Relaxed point defects in CuAl2 (I4/mcm)

Each is one defect in a periodic cell, named by the atoms that it adds and removes. Nearby atoms may have rearranged, and its site needn't be the most stable one. Unless it was free, the lattice is the bulk crystal's, which may come from another functional.

One Cu vacancy (Al32Cu15), relaxed in r2SCAN:
47
Lattice="0 0 9.6093 5.997 -5.997 -4.8046 5.997 5.997 4.8046" pbc="T T T"
Al 6.945 -4.012 -2.427
Cu 8.993 -2.996 -1.201
Al 5.043 -3.97 -0.015
Al 6.957 -2.045 -0.004
Al 3.944 -0.952 0.001
Al 10.009 -0.948 0.025
Cu 2.994 -2.994 1.201
Cu 5.997 0 1.201
Al 6.951 -3.97 2.417
Al 5.037 -2.045 2.406
Al 8.05 -0.952 2.401
Al 1.985 -0.948 2.377
Al 10.009 0.948 2.377
Al 3.944 0.952 2.401
Al 6.957 2.045 2.406
Cu 0 0 3.542
Cu 3.001 -2.996 3.603
Cu 5.997 0 3.603
Cu 8.993 2.996 3.603
Al 5.049 -4.012 4.83
Al 6.95 -2.053 4.805
Al 3.952 -0.96 4.801
Al 9.967 -0.954 4.79
Al 2.027 0.954 4.79
Al 8.042 0.96 4.801
Al 5.045 2.053 4.805
Al 6.945 4.012 4.83
Cu 3.003 -3.003 6.006
Cu 0 0 6.006
Cu 5.997 0 6.006
Cu 3.003 3.003 6.006
Al 5.045 -2.053 7.206
Al 2.027 -0.954 7.222
Al 8.042 -0.96 7.211
Al 3.952 0.96 7.211
Al 9.967 0.954 7.222
Al 6.95 2.053 7.206
Al 5.049 4.012 7.182
Cu 5.997 0 8.408
Cu 3.001 2.996 8.408
Cu 0 0 8.47
Al 1.985 0.948 9.634
Al 8.05 0.952 9.61
Al 5.037 2.045 9.606
Al 6.951 3.97 9.594
Cu 2.994 2.994 10.81
Al 5.043 3.97 12.026
